Computed properties of Cr6RuPd (Pm-3)

Cr6RuPd was built from V6RuPd (Pm-3; itself a constructed crystal) by replacing V by Cr.

How was it computed?
The geometry is from r2SCAN (VASP, 500 eV cutoff) under symmetry constraints. Single-point runs followed with RPA@r2SCAN (VASP). Values from PBEsol (VASP) and the machine-learned potential MACE-MPA-0 follow a separate relaxation.

Computing times, on virtual CPUs of a shared Intel Xeon server
Method | k-points | One run
r2SCAN (VASP) | 9×9×9 | not given
r2SCAN (GPAW) | 9×9×9 | 2.8 min on 8 CPUs
PBEsol (VASP) | 9×9×9 | not given
r2SCAN+rVV10 (VASP) | 9×9×9 | not given
OFR2 (VASP) | 9×9×9 | not given
RPA@r2SCAN (VASP) | n/a | not given
MACE-MPA-0 | n/a | under 1 s on 1 CPU
PBEsol+DMFT (w2dynamics) | 10×10×10 | not given
One run is the wall time to compute the 8-atom cell from scratch, at fixed geometry with those k-points, plus any analysis of its bands, orbitals and charges, which differs between methods. The RPA's time for a cell covers about twenty starts of its program, on the primitive cell and several k-meshes, which count as one run. DMFT's k-points and times are for primitive cells, which can have fewer atoms, and one run covers its bands and all the iterations of its loop.

The properties listed below are for a state with no moment on Cr. The RPA's numerical error is about 5 meV per atom in a crystal with a clear gap and 15 in one without, or at times three times that, so it doesn't resolve smaller differences. Its formation energies count from magnetic elements whose own energies can be 0.1 to 0.2 eV per atom off. The density of states is a broadened average over interpolated bands, and can be 20% or more from the value at the Fermi level itself.

Where are the atoms?
The crystal is cubic, Pm-3 (No. 200), with a = 4.611 Å. Its sites are Cr 6f (0, 1/2, 0.232); Ru 1a (0, 0, 0); Pd 1b (1/2, 1/2, 1/2).

What does the calculation predict?
Formation energy (eV/atom): r2SCAN gives 0.390, PBEsol gives 0.146, RPA@r2SCAN gives 0.132, MACE-MPA-0 gives 0.153
Volume per atom (Å³): r2SCAN gives 12.25, PBEsol gives 12.08, MACE-MPA-0 gives 12.39
Bulk modulus (GPa): MACE-MPA-0 gives 163
Density of states at E_F (states/eV per atom): r2SCAN gives 1.11, PBEsol gives 1.35

It has no band gap in r2SCAN, and the states at the Fermi level are mainly Cr d. Dynamical mean-field theory (PBEsol+DMFT in w2dynamics; U = 4.5 eV and J = 0.7 eV on Cr d; U = 5.1 eV and J = 0.7 eV on Pd d; U = 4.7 eV and J = 0.62 eV on Ru d) describes the paramagnet at 600 K. Such results depend on U and J. The paramagnet is a Fermi liquid. It has a mass enhancement of 1.4 and no large unscreened d moment.

What is known of its stability?
At 0 K, MACE-MPA-0 finds no imaginary vibration in a supercell of 64 atoms. In r2SCAN it is unstable against its elements.